Relaxed surfaces of NaMgCa2Co3Si3 (P4/nmm)

Miller indices refer to the conventional cell with roughly a = 3.9 Å, c = 24.7 Å. A slab's termination, or an adsorbate's site, needn't be the most stable one. Unless it was free, the lattice is the bulk crystal's, which may come from another functional.

A (111) slab (16 Ca, 24 Co, 8 Mg, 8 Na and 24 Si atoms), relaxed in r2SCAN+rVV10 with the first 34 atoms held:
80
Lattice="5.4593 0 0 2.7297 25.1856 0 0 0 25.625" pbc="T T F"
Si 5.459 17.741 10.757
Co 1.365 6.673 10.923
Co 4.094 6.673 10.923
Ca 2.73 18.968 10.891
Mg 5.459 21.016 11.114
Na 2.73 22.98 11.328
Co 1.365 11.557 11.456
Co 4.094 11.557 11.456
Na 2.73 0.135 11.583
Mg 5.459 2.099 11.797
Ca 2.73 4.146 12.021
Co 4.094 16.441 11.988
Co 6.824 16.441 11.988
Si 5.459 5.374 12.155
Si 2.73 7.674 12.405
Ca 5.459 8.974 12.547
Si 2.73 10.266 12.688
Si 5.459 12.553 12.937
Ca 2.73 13.845 13.078
Si 5.459 15.145 13.22
Si 2.73 17.445 13.471
Co 1.365 6.378 13.637
Co 4.094 6.378 13.637
Ca 5.459 18.673 13.604
Mg 2.73 20.72 13.828
Na 5.459 22.684 14.042
Co 1.365 11.261 14.169
Co 4.094 11.261 14.169
Na 2.73 25.025 14.297
Mg 2.73 1.803 14.511
Ca 5.459 3.85 14.734
Co 4.094 16.145 14.702
Co 6.824 16.145 14.702
Si 2.73 5.078 14.868
Ca 2.73 14.473 7.541
Si 5.459 13.234 7.609
Si 5.459 15.64 7.899
Ca 5.459 18.97 7.861
Si 2.73 18.065 8.075
Co 1.392 6.937 8.414
Co 4.068 6.937 8.414
Mg 2.73 21.066 8.429
Na 5.459 23.149 8.438
Na 5.459 0.481 8.727
Co 1.336 11.993 8.842
Co 4.124 11.993 8.842
Ca 5.459 4.581 9.112
Mg 2.73 2.442 9.296
Co 4.087 16.752 9.254
Co 6.832 16.752 9.254
Si 2.73 5.576 9.463
Ca 2.73 9.339 9.572
Si 5.459 8.025 9.703
Si 5.459 10.59 9.928
Si 2.73 12.886 10.248
Ca 5.459 14.143 10.429
Si 2.73 15.459 10.497
Si 5.459 7.36 15.128
Ca 2.73 8.675 15.196
Si 5.459 9.932 15.377
Si 2.73 12.229 15.697
Si 2.73 14.794 15.922
Ca 5.459 13.48 16.053
Si 5.459 17.243 16.162
Mg 5.459 20.377 16.329
Co 1.357 6.067 16.371
Co 4.102 6.067 16.371
Ca 2.73 18.238 16.513
Co 1.394 10.826 16.783
Co 4.065 10.826 16.783
Na 2.73 22.338 16.898
Mg 5.459 1.753 17.196
Co 4.121 15.882 17.211
Co 6.797 15.882 17.211
Na 5.459 24.855 17.187
Si 5.459 4.754 17.55
Si 2.73 7.178 17.726
Ca 2.73 3.849 17.764
Si 2.73 9.585 18.017
Ca 5.459 8.346 18.085
